Relaxed structures: bilayer InSiTe3

The layers stand free in vacuum.

One layer alone (2 In, 2 Si and 6 Te atoms), relaxed in r2SCAN+rVV10:
10
Lattice="7.0722 0 0 -3.5361 6.1247 0 0 0 25.92" pbc="T T F"
Te 4.673 0 14.68
Te 1.2 2.078 14.68
Te -2.337 4.047 14.68
Si 0 0 15.413
In 3.536 2.042 16.57
In 0 4.083 16.57
Si 0 0 17.724
Te 2.399 0 18.459
Te -1.199 2.077 18.459
Te 2.337 4.047 18.459
